Relaxed crystal structures

CsTi2Cl7 (P21/m), relaxed in r2SCAN:
{"group": "P2_1/m", "cell": {"a": 6.442, "b": 11.699, "c": 7.343, "beta": 91.88}, "sites": [["Cs", "2e", 0.0604, 0.25, 0.3653], ["Ti", "4f", 0.4081, 0.1111, 0.8603], ["Cl", "2e", 0.1176, 0.25, 0.8678], ["Cl", "2e", 0.5589, 0.25, 0.6481], ["Cl", "2e", 0.555, 0.25, 0.0918], ["Cl", "4f", 0.2543, 0.0058, 0.6347], ["Cl", "4f", 0.2722, 0.5006, 0.1106]]}

CsVCl3 (P63/mmc), relaxed in r2SCAN:
{"group": "P6_3/mmc", "cell": {"a": 7.301, "c": 5.998}, "sites": [["Cs", "2d", "1/3", "2/3", 0.75], ["V", "2a", 0, 0, 0], ["Cl", "6h", 0.1565, 0.313, 0.25]]}

CsMo2Cl7 (P21/m), relaxed in r2SCAN:
{"group": "P2_1/m", "cell": {"a": 6.495, "b": 11.316, "c": 7.539, "beta": 92.71}, "sites": [["Cs", "2e", 0.0675, 0.25, 0.3788], ["Mo", "4f", 0.4133, 0.1265, 0.877], ["Cl", "2e", 0.1027, 0.25, 0.8842], ["Cl", "2e", 0.5683, 0.25, 0.6519], ["Cl", "2e", 0.569, 0.25, 0.119], ["Cl", "4f", 0.2536, 0.0097, 0.6471], ["Cl", "4f", 0.2737, 0.5021, 0.1079]]}

CsMo2Cl7 (P21/m), relaxed in r2SCAN:
{"group": "P2_1/m", "cell": {"a": 6.374, "b": 12.061, "c": 7.445, "beta": 91.56}, "sites": [["Cs", "2e", 0.0545, 0.25, 0.3722], ["Mo", "4f", 0.4069, 0.1145, 0.8652], ["Cl", "2e", 0.1104, 0.25, 0.8688], ["Cl", "2e", 0.5521, 0.25, 0.6486], ["Cl", "2e", 0.5569, 0.25, 0.0931], ["Cl", "4f", 0.2451, 0.0071, 0.6355], ["Cl", "4f", 0.2734, 0.5006, 0.1099]]}

Cs2PdCl5 (P4/mmm), relaxed in r2SCAN:
{"group": "P4/mmm", "cell": {"a": 7.265, "c": 5.076}, "sites": [["Cs", "2e", 0, 0.5, 0.5], ["Pd", "1a", 0, 0, 0], ["Cl", "4j", 0.2283, 0.2283, 0], ["Cl", "1b", 0, 0, 0.5]]}

Cs2NiCl5 (P4/mmm), relaxed in r2SCAN:
{"group": "P4/mmm", "cell": {"a": 7.186, "c": 5.039}, "sites": [["Cs", "2e", 0, 0.5, 0.5], ["Ni", "1a", 0, 0, 0], ["Cl", "4j", 0.2201, 0.2201, 0], ["Cl", "1b", 0, 0, 0.5]]}
